Relaxed point defects in Ni7PdSi8 (P-1)

Each is one defect in a periodic cell, named by the atoms that it adds and removes. Nearby atoms may have rearranged, and its site needn't be the most stable one. Unless it was free, the lattice is the bulk crystal's, which may come from another functional.

As in place of one Ni atom (AsNi27Pd4Si32), relaxed in r2SCAN:
64
Lattice="-4.1295 3.8364 6.7276 4.1574 -3.8354 6.72 7.0191 7.6162 -0.0012" pbc="T T T"
Si 3.684 4.81 0.834
Si 0.244 0.981 0.91
Ni 0.979 2.627 2.542
Si 3.237 2.824 2.52
Ni 4.406 6.412 2.544
Ni 5.664 8.79 2.529
Ni 2.2 4.983 2.57
Si 6.656 6.688 2.593
Si 0.425 0.94 4.023
Ni 1.35 -1.208 4.103
Si 4.045 8.076 4.059
Si 4.792 0.409 4.151
Ni 2.615 1.236 4.206
Ni 4.845 2.659 4.187
Si 8.303 4.131 4.176
Si 0.639 4.208 4.21
Si 3.813 4.768 4.173
Ni 6.085 4.979 4.156
Si 2.767 -0.424 5.799
Ni 6.349 1.16 5.848
Si 3.259 2.901 5.838
Si 2.169 7.232 5.816
Pd 5.111 -1.247 5.882
As -0.997 1.115 5.863
Ni 8.606 2.608 5.856
Ni 0.968 2.694 5.852
Si 6.378 3.422 5.876
Si -1.413 3.527 5.893
Ni 9.83 4.932 5.867
Ni 2.198 4.977 5.87
Si 7.002 6.231 5.878
Pd 4.533 6.479 5.884
Pd 2.603 1.216 7.535
Si 0.661 4.196 7.544
Pd 1.9 8.874 7.542
Ni 1.356 -1.216 7.649
Si 4.928 0.403 7.622
Ni 4.857 2.675 7.568
Si 8.318 4.13 7.571
Si 3.79 4.768 7.584
Ni -1.565 5.037 7.612
Ni 6.081 4.975 7.597
Ni 0.679 6.458 7.583
Ni -2.873 2.762 7.703
Si 4.169 8.051 7.743
Si 0.322 0.906 7.774
Ni 0.961 2.64 9.241
Si -1.227 3.467 9.245
Ni 2.206 4.954 9.249
Si 6.678 6.615 9.224
Si 2.931 -0.43 9.304
Si 3.244 2.874 9.285
Si 6.345 3.422 9.26
Ni 4.448 6.364 9.257
Si 2.239 7.192 9.276
Ni 5.688 8.809 9.283
Ni 1.268 -1.098 10.818
Si 0.291 0.978 10.855
Ni 2.588 1.196 10.883
Ni 4.839 2.638 10.905
Si 3.814 4.802 10.943
Ni 6.066 5.053 10.946
Si 3.329 2.806 12.603
Si 6.805 6.699 12.574

As in place of one Pd atom (AsNi28Pd3Si32), relaxed in r2SCAN:
64
Lattice="-4.1295 3.8364 6.7276 4.1574 -3.8354 6.72 7.0191 7.6162 -0.0012" pbc="T T T"
Si 3.688 4.81 0.844
Si 0.275 0.95 0.882
Ni 0.958 2.588 2.526
Si 3.216 2.786 2.527
Ni 4.445 6.41 2.534
Ni 2.194 4.965 2.556
Si 6.725 6.682 2.579
Ni 5.726 8.778 2.557
Si 4.076 8.103 4.04
Si 3.856 4.724 4.091
Ni 6.156 4.951 4.105
Ni 1.318 -1.195 4.164
Si 4.762 0.411 4.164
Si 0.318 0.995 4.228
Ni 2.566 1.225 4.207
Ni 4.863 2.66 4.203
Si 8.338 4.133 4.172
Si 0.663 4.17 4.205
Si 2.771 -0.43 5.81
Ni 6.364 1.176 5.848
Si 3.255 2.9 5.844
Si 1.896 7.29 5.814
Ni 5.748 8.789 5.849
Pd 5.123 -1.237 5.883
Ni 0.959 2.628 5.867
Ni 8.604 2.595 5.862
Si -1.248 3.459 5.885
Si 6.403 3.463 5.875
Ni 9.839 4.92 5.868
Ni 2.262 4.996 5.873
Si 6.839 6.51 5.88
As 4.351 6.64 5.879
Si 0.209 0.99 7.546
Ni 1.323 -1.204 7.599
Si 4.902 0.398 7.62
Pd 2.56 1.208 7.553
Ni -2.796 2.712 7.569
Ni 4.875 2.669 7.55
Si 8.348 4.138 7.58
Si 0.677 4.175 7.558
Ni -1.545 5.016 7.591
Ni 6.154 4.954 7.637
Ni 0.688 6.439 7.615
Pd 1.911 8.871 7.587
Si 3.835 4.721 7.674
Si 4.226 8.083 7.748
Si 6.748 6.623 9.235
Si 2.917 -0.431 9.29
Ni 0.933 2.622 9.266
Si 3.213 2.845 9.281
Si 6.403 3.397 9.263
Si -1.258 3.469 9.263
Ni 2.193 4.944 9.267
Ni 4.503 6.369 9.258
Si 2.309 7.168 9.271
Ni 5.752 8.806 9.276
Ni 1.351 -1.138 10.926
Si 0.328 0.949 10.884
Ni 2.615 1.183 10.901
Ni 4.834 2.604 10.855
Si 3.814 4.804 10.927
Ni 6.061 5.049 10.899
Si 3.342 2.791 12.602
Si 6.772 6.682 12.566

As in place of one Si atom (AsNi28Pd4Si31), relaxed in r2SCAN:
64
Lattice="-4.1295 3.8364 6.7276 4.1574 -3.8354 6.72 7.0191 7.6162 -0.0012" pbc="T T T"
Si 3.702 4.822 0.837
Si 0.265 0.956 0.889
Ni 0.964 2.59 2.534
Si 3.22 2.805 2.515
Ni 2.207 4.993 2.544
Ni 4.435 6.427 2.543
Ni 5.699 8.776 2.544
Si 6.71 6.672 2.575
Ni 1.324 -1.187 4.16
Si 4.767 0.411 4.152
Si 0.322 0.981 4.2
Ni 2.567 1.224 4.202
Ni 4.84 2.653 4.185
Si 0.695 4.201 4.168
Si 8.304 4.153 4.186
Si 3.818 4.753 4.151
Ni 6.1 4.993 4.175
Si 4.126 8.044 4.152
Si 2.773 -0.426 5.812
Ni 6.356 1.173 5.847
Si 3.252 2.87 5.84
Si 2.152 7.219 5.818
Pd 5.121 -1.231 5.88
Ni 0.969 2.63 5.858
Ni 8.592 2.602 5.861
As -1.29 3.447 5.885
Si 6.377 3.44 5.876
Ni 9.838 4.927 5.869
Ni 2.187 4.951 5.873
Pd 4.489 6.403 5.884
Si 6.847 6.589 5.877
Ni 5.747 8.767 5.852
Ni 1.322 -1.199 7.598
Si 4.904 0.399 7.629
Si 0.22 0.976 7.576
Pd 2.561 1.211 7.558
Ni -2.825 2.691 7.619
Ni 4.855 2.668 7.572
Si 0.716 4.195 7.593
Si 8.319 4.15 7.567
Si 3.799 4.753 7.607
Ni -1.553 5.038 7.612
Ni 6.099 4.987 7.583
Ni 0.685 6.453 7.59
Si 4.261 8.032 7.637
Pd 1.919 8.85 7.562
Ni 4.482 6.395 9.248
Si 6.73 6.611 9.234
Si 2.918 -0.434 9.281
Ni 0.944 2.621 9.263
Si 3.23 2.864 9.295
Si 6.389 3.435 9.254
Si -1.254 3.463 9.268
Ni 2.215 4.97 9.275
Si 2.276 7.209 9.294
Ni 5.721 8.796 9.273
Ni 1.319 -1.163 10.877
Si 0.314 0.953 10.873
Ni 2.607 1.207 10.88
Ni 4.846 2.632 10.897
Si 3.834 4.817 10.933
Ni 6.082 5.026 10.927
Si 3.339 2.837 12.603
Si 6.754 6.676 12.562

Be in place of one Ni atom (BeNi27Pd4Si32), relaxed in r2SCAN:
64
Lattice="-4.1295 3.8364 6.7276 4.1574 -3.8354 6.72 7.0191 7.6162 -0.0012" pbc="T T T"
Si 3.705 4.816 0.841
Si 0.271 0.95 0.882
Ni 0.964 2.588 2.531
Si 3.216 2.809 2.527
Ni 2.2 5.002 2.545
Ni 4.441 6.428 2.547
Ni 5.698 8.775 2.539
Si 6.723 6.68 2.567
Si 3.818 4.758 4.149
Ni 1.324 -1.178 4.165
Si 4.77 0.418 4.15
Si 0.303 1 4.211
Ni 2.556 1.216 4.197
Ni 4.835 2.656 4.193
Si 0.661 4.19 4.193
Si 8.32 4.157 4.174
Ni 6.104 4.999 4.164
Si 4.151 8.053 4.173
Si 2.773 -0.424 5.82
Si 3.22 2.894 5.819
Si 6.405 3.444 5.828
Si 2.142 7.218 5.822
Pd 5.124 -1.233 5.869
Ni 6.36 1.177 5.856
Ni 0.938 2.629 5.872
Ni 8.599 2.598 5.857
Si -1.282 3.464 5.886
Ni 9.84 4.924 5.866
Ni 2.17 4.962 5.877
Pd 4.492 6.392 5.898
Si 6.843 6.6 5.884
Ni 5.731 8.806 5.86
Ni 1.321 -1.195 7.594
Si 4.921 0.373 7.629
Si 0.231 0.993 7.568
Pd 2.607 1.223 7.564
Ni -2.801 2.696 7.578
Be 4.867 2.666 7.577
Si 8.315 4.149 7.565
Si 0.648 4.189 7.57
Si 3.784 4.711 7.604
Ni 6.083 4.911 7.584
Ni -1.559 5.023 7.587
Ni 0.676 6.459 7.6
Si 4.276 8.044 7.63
Pd 1.926 8.856 7.565
Ni 4.486 6.383 9.234
Si 6.741 6.601 9.232
Si 2.916 -0.436 9.286
Ni 0.938 2.626 9.262
Si 3.204 2.895 9.315
Si 6.421 3.44 9.305
Si -1.268 3.461 9.254
Ni 2.188 4.98 9.259
Si 2.279 7.209 9.289
Ni 5.731 8.793 9.273
Ni 1.347 -1.155 10.91
Si 0.323 0.94 10.872
Ni 2.607 1.184 10.902
Ni 4.842 2.632 10.884
Si 3.83 4.817 10.93
Ni 6.087 5.031 10.935
Si 3.346 2.804 12.597
Si 6.772 6.68 12.565

Be in place of one Pd atom (BeNi28Pd3Si32), relaxed in r2SCAN:
64
Lattice="-4.1295 3.8364 6.7276 4.1574 -3.8354 6.72 7.0191 7.6162 -0.0012" pbc="T T T"
Si 3.712 4.809 0.831
Si 0.279 0.937 0.877
Ni 0.96 2.59 2.518
Si 3.221 2.81 2.505
Ni 2.207 5.003 2.543
Ni 4.437 6.438 2.539
Ni 5.699 8.762 2.531
Si 6.723 6.653 2.56
Si 3.806 4.775 4.143
Ni 1.304 -1.176 4.178
Si 4.758 0.418 4.151
Si 0.302 1.004 4.205
Ni 2.557 1.226 4.186
Ni 4.834 2.663 4.187
Si 0.667 4.191 4.197
Si 8.292 4.168 4.192
Ni 6.053 5.037 4.248
Si 4.137 8.003 4.201
Si 2.766 -0.41 5.817
Ni 6.356 1.162 5.846
Si 3.246 2.867 5.845
Si 2.3 7.211 5.815
Pd 5.122 -1.232 5.879
Ni 0.949 2.63 5.864
Ni 8.586 2.605 5.861
Si -1.262 3.444 5.88
Si 6.37 3.425 5.88
Ni 9.837 4.934 5.869
Ni 2.272 4.976 5.877
Be 4.498 6.362 5.86
Si 6.786 6.637 5.879
Ni 5.714 8.75 5.852
Ni 6.061 5.023 7.522
Ni 1.299 -1.185 7.583
Si 4.898 0.407 7.628
Si 0.2 1.006 7.568
Pd 2.554 1.215 7.58
Ni -2.799 2.669 7.559
Ni 4.848 2.682 7.578
Si 0.683 4.182 7.568
Si 8.31 4.164 7.562
Si 3.793 4.788 7.617
Ni -1.545 5.008 7.586
Ni 0.706 6.45 7.586
Si 4.268 7.981 7.571
Pd 1.932 8.844 7.551
Si 6.389 3.457 9.23
Si 6.734 6.593 9.248
Si 2.904 -0.449 9.298
Ni 0.943 2.622 9.278
Si 3.237 2.871 9.312
Si -1.267 3.446 9.255
Ni 2.216 4.98 9.277
Ni 4.477 6.414 9.25
Si 2.268 7.231 9.32
Ni 5.711 8.783 9.277
Ni 1.334 -1.185 10.926
Si 0.322 0.939 10.877
Ni 2.612 1.181 10.903
Ni 4.884 2.639 10.915
Si 3.845 4.809 10.939
Ni 6.094 5.027 10.933
Si 3.35 2.795 12.604
Si 6.755 6.689 12.565

Be in place of one Si atom (BeNi28Pd4Si31), relaxed in r2SCAN:
64
Lattice="-4.1295 3.8364 6.7276 4.1574 -3.8354 6.72 7.0191 7.6162 -0.0012" pbc="T T T"
Si 3.654 4.83 0.84
Si 0.277 0.963 0.887
Ni 0.952 2.569 2.52
Si 3.184 2.822 2.502
Ni 2.182 4.979 2.546
Ni 4.438 6.436 2.549
Ni 5.707 8.776 2.548
Si 6.725 6.671 2.572
Si 3.808 4.754 4.144
Ni 1.333 -1.17 4.18
Si 4.782 0.401 4.188
Si 0.318 1.009 4.209
Ni 2.572 1.21 4.195
Ni 4.825 2.65 4.17
Si 0.661 4.177 4.161
Si 8.302 4.162 4.19
Ni 6.099 4.991 4.176
Si 4.131 8.06 4.154
Si 2.825 -0.41 5.842
Ni 6.36 1.169 5.839
Si 2.135 7.212 5.824
Pd 5.117 -1.233 5.922
Ni 0.949 2.634 5.852
Ni 8.597 2.607 5.857
Si 3.264 2.836 5.851
Si 6.367 3.426 5.882
Si -1.269 3.467 5.88
Ni 2.197 4.939 5.87
Ni 9.846 4.925 5.861
Pd 4.485 6.408 5.883
Si 6.84 6.612 5.882
Ni 5.729 8.813 5.851
Ni 1.32 -1.189 7.597
Be 4.876 0.396 7.625
Si 0.216 1.018 7.566
Pd 2.564 1.205 7.562
Ni -2.803 2.698 7.58
Ni 4.864 2.651 7.572
Si 0.672 4.177 7.568
Si 8.33 4.159 7.566
Si 3.812 4.732 7.602
Ni -1.545 5.018 7.588
Ni 6.107 4.992 7.581
Ni 0.678 6.449 7.602
Si 4.263 8.047 7.629
Pd 1.903 8.849 7.568
Si 6.381 3.416 9.242
Ni 4.482 6.399 9.243
Si 6.738 6.616 9.24
Si 2.96 -0.421 9.258
Ni 0.948 2.628 9.281
Si 3.244 2.835 9.279
Si -1.251 3.463 9.259
Ni 2.217 4.954 9.26
Si 2.272 7.201 9.291
Ni 5.726 8.799 9.281
Ni 1.349 -1.145 10.897
Si 0.332 0.96 10.883
Ni 2.614 1.182 10.905
Ni 4.837 2.627 10.897
Si 3.828 4.815 10.932
Ni 6.084 5.023 10.921
Si 3.323 2.824 12.617
Si 6.771 6.674 12.563

Mn in place of one Ni atom (MnNi27Pd4Si32, net moment 1.4 μB), relaxed in r2SCAN:
64
Lattice="-4.1295 3.8364 6.7276 4.1574 -3.8354 6.72 7.0191 7.6162 -0.0012" pbc="T T T"
Si 3.669 4.838 0.841
Si 0.274 0.944 0.883
Ni 0.959 2.576 2.517
Si 3.218 2.809 2.531
Ni 4.445 6.436 2.548
Ni 2.221 4.97 2.592
Si 6.725 6.666 2.571
Ni 5.711 8.765 2.552
Ni 1.322 -1.179 4.169
Si 4.768 0.407 4.165
Si 0.315 1.004 4.221
Ni 2.564 1.22 4.201
Ni 4.834 2.648 4.214
Si 0.651 4.18 4.183
Si 8.296 4.155 4.185
Si 3.824 4.749 4.17
Ni 6.102 4.999 4.18
Si 4.131 8.05 4.161
Si 2.775 -0.433 5.812
Ni 6.382 1.149 5.812
Si 2.119 7.218 5.814
Pd 5.123 -1.249 5.888
Ni 0.946 2.64 5.864
Ni 8.601 2.607 5.855
Si 3.249 2.871 5.878
Si 6.384 3.436 5.874
Si -1.276 3.467 5.882
Ni 9.849 4.915 5.852
Ni 2.176 4.96 5.865
Pd 4.472 6.41 5.901
Si 6.831 6.611 5.881
Ni 5.722 8.814 5.854
Ni 1.315 -1.196 7.597
Si 4.92 0.399 7.63
Si 0.205 1.022 7.567
Pd 2.548 1.178 7.564
Mn 4.911 2.649 7.58
Ni -2.803 2.697 7.579
Si 0.672 4.189 7.568
Si 8.345 4.155 7.565
Si 3.821 4.713 7.604
Ni -1.547 5.019 7.588
Ni 6.141 5.011 7.58
Ni 0.669 6.457 7.593
Si 4.263 8.051 7.633
Pd 1.905 8.851 7.563
Ni 4.465 6.402 9.234
Si 6.726 6.617 9.239
Si 2.911 -0.446 9.294
Ni 0.945 2.637 9.271
Si 3.227 2.866 9.259
Si 6.407 3.437 9.257
Si -1.261 3.466 9.259
Ni 2.199 4.977 9.261
Si 2.252 7.211 9.296
Ni 5.72 8.803 9.28
Ni 1.341 -1.158 10.906
Si 0.33 0.946 10.865
Ni 2.608 1.186 10.901
Ni 4.843 2.629 10.854
Si 3.836 4.812 10.912
Ni 6.088 5.031 10.924
Si 3.347 2.815 12.582
Si 6.771 6.67 12.562

Mn in place of one Pd atom (MnNi28Pd3Si32, net moment 1.4 μB), relaxed in r2SCAN:
64
Lattice="-4.1295 3.8364 6.7276 4.1574 -3.8354 6.72 7.0191 7.6162 -0.0012" pbc="T T T"
Si 3.699 4.829 0.842
Si 0.278 0.939 0.88
Ni 0.961 2.594 2.525
Si 3.22 2.822 2.516
Ni 5.703 8.762 2.537
Ni 2.207 4.994 2.566
Ni 4.442 6.44 2.573
Si 6.733 6.661 2.57
Si 4.773 0.418 4.144
Ni 1.316 -1.177 4.19
Si 0.315 1.004 4.202
Ni 2.568 1.218 4.183
Ni 4.825 2.662 4.184
Si 0.652 4.199 4.199
Si 8.296 4.158 4.177
Si 3.823 4.808 4.192
Ni 6.1 4.996 4.16
Si 4.154 7.999 4.241
Si 2.773 -0.415 5.819
Ni 6.357 1.185 5.845
Si 3.242 2.848 5.844
Si 2.313 7.193 5.836
Ni 5.745 8.791 5.849
Pd 5.12 -1.23 5.876
Ni 0.944 2.626 5.866
Ni 8.58 2.615 5.863
Si -1.285 3.452 5.878
Si 6.357 3.468 5.877
Ni 2.196 4.931 5.875
Ni 9.841 4.923 5.868
Mn 4.497 6.35 5.874
Si 6.744 6.589 5.878
Si 4.261 7.981 7.528
Ni 1.312 -1.188 7.566
Si 4.911 0.409 7.63
Si 0.212 1.004 7.569
Pd 2.564 1.209 7.587
Ni -2.809 2.671 7.571
Ni 4.846 2.679 7.575
Si 0.669 4.186 7.57
Si 8.311 4.156 7.579
Si 3.811 4.813 7.566
Ni -1.553 5.013 7.586
Ni 6.102 4.993 7.598
Ni 0.685 6.46 7.584
Pd 1.913 8.855 7.559
Si -1.268 3.44 9.248
Ni 4.483 6.411 9.221
Si 6.743 6.602 9.233
Si 2.901 -0.452 9.304
Ni 0.947 2.624 9.273
Si 3.245 2.885 9.298
Si 6.398 3.442 9.262
Ni 2.22 4.974 9.255
Si 2.274 7.215 9.287
Ni 5.708 8.778 9.264
Ni 1.322 -1.183 10.913
Si 0.316 0.94 10.87
Ni 2.604 1.188 10.899
Ni 4.865 2.657 10.923
Si 3.838 4.833 10.93
Ni 6.089 5.024 10.936
Si 3.339 2.807 12.606
Si 6.756 6.67 12.565

Mn in place of one Si atom (MnNi28Pd4Si31, net moment 4.8 μB), relaxed in r2SCAN:
64
Lattice="-4.1295 3.8364 6.7276 4.1574 -3.8354 6.72 7.0191 7.6162 -0.0012" pbc="T T T"
Si 3.696 4.837 0.836
Si 0.26 0.954 0.887
Ni 0.967 2.588 2.537
Si 3.22 2.8 2.501
Ni 2.195 4.975 2.562
Ni 4.426 6.433 2.551
Si 6.704 6.676 2.599
Ni 5.729 8.77 2.575
Ni 1.446 -1.151 3.989
Ni 6.055 4.946 4.061
Si 4.774 0.406 4.154
Si 0.332 0.958 4.227
Ni 2.586 1.225 4.183
Ni 4.823 2.641 4.177
Si 0.654 4.188 4.208
Si 8.279 4.201 4.171
Si 3.804 4.742 4.156
Si 4.15 8.051 4.179
Si 2.721 -0.426 5.816
Ni -1.291 1.215 5.836
Si 3.241 2.848 5.842
Si 2.151 7.223 5.823
Pd 5.101 -1.226 5.883
Ni 6.355 1.208 5.851
Ni 0.941 2.619 5.864
Ni 8.576 2.635 5.861
Si -1.294 3.455 5.879
Si 6.341 3.528 5.877
Ni 2.177 4.939 5.872
Ni 9.81 4.938 5.872
Pd 4.459 6.392 5.879
Mn 7.001 6.443 5.879
Si 0.215 0.945 7.536
Si 4.902 0.4 7.629
Pd 2.571 1.217 7.575
Ni -2.813 2.703 7.603
Ni 4.844 2.66 7.579
Si 0.671 4.181 7.554
Si 8.292 4.189 7.587
Si 3.79 4.748 7.603
Ni -1.559 5.03 7.556
Ni 0.681 6.452 7.574
Si 4.305 8.038 7.598
Pd 1.922 8.858 7.569
Ni 6.056 4.947 7.693
Ni 1.432 -1.182 7.784
Si -1.201 3.481 9.195
Ni 4.47 6.405 9.248
Si 6.715 6.627 9.218
Si 2.957 -0.419 9.339
Ni 0.95 2.618 9.259
Si 3.234 2.862 9.304
Si 6.39 3.402 9.291
Ni 2.206 4.953 9.256
Si 2.274 7.175 9.255
Ni 5.748 8.79 9.25
Ni 1.321 -1.148 10.886
Si 0.307 0.957 10.881
Ni 2.598 1.198 10.925
Ni 4.838 2.634 10.914
Si 3.822 4.833 10.939
Ni 6.082 5.031 10.923
Si 3.32 2.835 12.606
Si 6.755 6.679 12.566

Mo in place of one Ni atom (MoNi27Pd4Si32), relaxed in r2SCAN:
64
Lattice="-4.1295 3.8364 6.7276 4.1574 -3.8354 6.72 7.0191 7.6162 -0.0012" pbc="T T T"
Si 3.629 4.861 0.836
Si 0.279 0.942 0.883
Ni 0.969 2.532 2.555
Si 3.245 2.798 2.57
Ni 2.259 4.933 2.631
Ni 4.468 6.438 2.559
Si 6.742 6.663 2.566
Ni 5.719 8.751 2.556
Ni 1.325 -1.173 4.179
Si 4.744 0.404 4.18
Si 0.303 0.986 4.243
Ni 2.55 1.211 4.209
Si 0.636 4.173 4.171
Si 8.308 4.166 4.17
Si 3.842 4.749 4.19
Ni 6.11 5.024 4.169
Si 4.151 8.059 4.176
Ni 4.836 2.645 4.325
Si 2.787 -0.443 5.814
Ni 6.427 1.116 5.754
Ni 8.625 2.611 5.842
Si 6.473 3.472 5.819
Ni 9.859 4.908 5.845
Ni 2.147 4.977 5.84
Si 2.081 7.22 5.794
Pd 5.137 -1.279 5.861
Ni 0.914 2.646 5.868
Si 3.173 2.883 5.882
Si -1.295 3.478 5.886
Pd 4.458 6.42 5.909
Si 6.823 6.618 5.888
Ni 5.71 8.821 5.866
Ni 1.32 -1.197 7.597
Si 0.193 1.028 7.569
Pd 2.529 1.141 7.571
Mo 4.985 2.61 7.571
Ni -2.806 2.698 7.579
Si 0.666 4.208 7.57
Si 8.367 4.154 7.564
Si 3.779 4.766 7.61
Ni -1.544 5.03 7.591
Ni 6.184 5.048 7.575
Ni 0.65 6.469 7.583
Si 4.245 8.061 7.634
Pd 1.883 8.848 7.56
Si 4.918 0.264 7.652
Ni 4.451 6.416 9.227
Si 6.72 6.624 9.232
Si 2.918 -0.467 9.297
Ni 0.915 2.646 9.271
Si 3.163 2.88 9.253
Si -1.28 3.477 9.256
Si 6.486 3.472 9.305
Ni 2.171 4.996 9.291
Si 2.21 7.219 9.31
Ni 5.71 8.813 9.273
Si 0.322 0.933 10.846
Ni 4.846 2.627 10.753
Ni 1.346 -1.153 10.899
Ni 2.599 1.176 10.888
Si 3.863 4.813 10.885
Ni 6.105 5.057 10.934
Si 3.37 2.812 12.533
Si 6.789 6.671 12.566

Mo in place of one Pd atom (MoNi28Pd3Si32), relaxed in r2SCAN:
64
Lattice="-4.1295 3.8364 6.7276 4.1574 -3.8354 6.72 7.0191 7.6162 -0.0012" pbc="T T T"
Si 3.687 4.853 0.845
Si 0.262 0.957 0.878
Ni 0.958 2.591 2.529
Si 3.213 2.808 2.501
Ni 2.183 4.983 2.55
Si 6.737 6.678 2.586
Ni 5.711 8.776 2.551
Ni 4.449 6.442 2.681
Si 4.768 0.405 4.146
Si 8.309 4.134 4.133
Si 3.795 4.721 4.127
Ni 6.133 4.957 4.107
Ni 1.355 -1.184 4.16
Si 0.336 0.999 4.198
Ni 2.581 1.217 4.179
Ni 4.826 2.644 4.176
Si 0.646 4.203 4.203
Si 4.126 8.067 4.253
Si 2.77 -0.418 5.821
Ni -1.236 1.186 5.846
Ni 6.355 1.204 5.84
Si 3.246 2.838 5.845
Si 2.247 7.214 5.838
Pd 5.118 -1.226 5.877
Ni 0.943 2.618 5.865
Ni 8.565 2.632 5.864
Si -1.287 3.456 5.876
Si 6.346 3.503 5.875
Ni 2.167 4.892 5.873
Ni 9.83 4.922 5.869
Mo 4.541 6.274 5.879
Si 6.883 6.581 5.88
Si 4.248 8.063 7.528
Ni 1.352 -1.197 7.602
Si 4.906 0.397 7.626
Si 0.226 1.003 7.574
Pd 2.573 1.208 7.592
Ni -2.822 2.708 7.573
Ni 4.852 2.662 7.58
Si 8.325 4.132 7.626
Si 0.662 4.189 7.564
Si 3.78 4.724 7.628
Ni -1.561 5.02 7.575
Ni 6.142 4.953 7.649
Ni 0.675 6.467 7.578
Pd 1.889 8.882 7.582
Ni 4.485 6.413 9.114
Si -1.256 3.454 9.232
Si 6.745 6.623 9.22
Si 2.912 -0.442 9.321
Ni 0.94 2.619 9.266
Si 3.234 2.874 9.312
Si 6.403 3.422 9.286
Ni 2.194 4.961 9.27
Si 2.275 7.195 9.261
Ni 5.717 8.796 9.258
Ni 1.31 -1.15 10.911
Si 0.303 0.956 10.877
Ni 2.597 1.195 10.908
Ni 4.85 2.665 10.923
Si 3.828 4.866 10.915
Ni 6.065 5.051 10.914
Si 3.332 2.822 12.604
Si 6.737 6.674 12.565

Mo in place of one Si atom (MoNi28Pd4Si31), relaxed in r2SCAN:
64
Lattice="-4.1295 3.8364 6.7276 4.1574 -3.8354 6.72 7.0191 7.6162 -0.0012" pbc="T T T"
Si 3.704 4.814 0.829
Si 0.229 0.96 0.902
Si 3.245 2.803 2.501
Ni 4.424 6.427 2.517
Ni 0.997 2.58 2.557
Ni 2.204 4.968 2.556
Si 6.726 6.647 2.593
Ni 5.799 8.731 2.683
Ni 1.391 -1.211 4.082
Ni 6.096 4.97 4.103
Si 4.119 8.027 4.148
Si 4.755 0.409 4.161
Ni 2.591 1.244 4.179
Ni 4.842 2.656 4.181
Si 8.285 4.149 4.17
Si 0.679 4.21 4.217
Si 3.829 4.755 4.158
Si 0.36 0.892 4.277
Ni 5.656 8.861 5.724
Si 2.77 -0.423 5.797
Ni 6.358 1.201 5.844
Ni 0.934 2.641 5.849
Si 3.227 2.845 5.829
Si 2.169 7.23 5.797
Pd 5.101 -1.238 5.888
Ni 8.573 2.61 5.863
Si -1.307 3.468 5.855
Si 6.359 3.519 5.868
Ni 9.784 4.915 5.861
Ni 2.196 4.966 5.858
Pd 4.535 6.385 5.89
Mo 7.189 6.637 6.195
Si 0.086 1.131 7.518
Pd 1.935 8.857 7.549
Si 4.893 0.388 7.631
Pd 2.513 1.177 7.56
Ni 4.808 2.64 7.562
Ni -2.824 2.712 7.555
Si 0.654 4.186 7.551
Si 8.268 4.181 7.576
Si 3.732 4.724 7.597
Ni 5.982 4.904 7.63
Ni -1.573 5.019 7.559
Ni 0.687 6.454 7.566
Si 4.315 8.058 7.571
Ni 1.635 -1.281 7.967
Si 6.719 6.64 9.096
Si -1.266 3.477 9.225
Ni 4.469 6.404 9.205
Ni 0.911 2.619 9.258
Si 3.198 2.844 9.287
Si 6.367 3.393 9.255
Ni 2.181 4.953 9.26
Si 2.27 7.189 9.259
Ni 5.708 8.804 9.28
Si 3.039 -0.401 9.41
Ni 1.293 -1.144 10.812
Si 0.292 0.944 10.868
Ni 2.59 1.218 10.93
Ni 4.831 2.643 10.895
Si 3.82 4.828 10.914
Ni 6.077 5.024 10.88
Si 6.75 6.674 12.525
Si 3.322 2.839 12.601

Co in place of one Ni atom (CoNi27Pd4Si32), relaxed in r2SCAN:
64
Lattice="-4.1295 3.8364 6.7276 4.1574 -3.8354 6.72 7.0191 7.6162 -0.0012" pbc="T T T"
Si 3.704 4.82 0.844
Si 0.276 0.945 0.882
Ni 0.956 2.587 2.531
Si 3.212 2.805 2.517
Ni 4.449 6.436 2.546
Ni 5.709 8.773 2.541
Ni 2.202 4.99 2.559
Si 6.746 6.67 2.578
Co 1.312 -1.168 4.169
Si 4.776 0.411 4.151
Si 0.317 0.966 4.208
Ni 2.566 1.224 4.201
Ni 4.839 2.652 4.184
Si 0.651 4.187 4.194
Si 8.308 4.193 4.19
Si 3.824 4.757 4.153
Ni 6.103 4.991 4.173
Si 4.141 8.056 4.157
Si 2.75 -0.436 5.796
Ni 6.362 1.166 5.85
Si 3.244 2.865 5.841
Si 2.148 7.218 5.821
Ni 5.73 8.814 5.846
Pd 5.12 -1.231 5.882
Ni 0.939 2.626 5.858
Ni 8.594 2.603 5.85
Si 6.376 3.435 5.878
Si -1.275 3.468 5.88
Ni 9.846 4.921 5.879
Ni 2.193 4.952 5.873
Pd 4.503 6.412 5.883
Si 6.865 6.602 5.87
Ni 1.32 -1.196 7.613
Si 4.902 0.396 7.631
Si 0.207 1.004 7.56
Pd 2.556 1.204 7.552
Ni -2.797 2.694 7.563
Ni 4.855 2.665 7.575
Si 0.661 4.177 7.57
Si 8.323 4.151 7.564
Si 3.807 4.756 7.603
Ni -1.553 5.014 7.594
Ni 6.107 4.991 7.583
Ni 0.684 6.448 7.598
Si 4.27 8.041 7.628
Pd 1.924 8.855 7.566
Si 6.733 6.615 9.245
Si 2.91 -0.435 9.291
Ni 0.94 2.625 9.267
Si 3.225 2.86 9.29
Si 6.399 3.433 9.253
Si -1.283 3.451 9.28
Ni 2.212 4.965 9.258
Ni 4.482 6.403 9.255
Si 2.277 7.205 9.291
Ni 5.725 8.793 9.267
Ni 1.339 -1.153 10.909
Si 0.318 0.952 10.878
Ni 2.604 1.189 10.901
Ni 4.847 2.63 10.89
Si 3.831 4.811 10.929
Ni 6.087 5.025 10.924
Si 3.342 2.799 12.605
Si 6.764 6.675 12.561
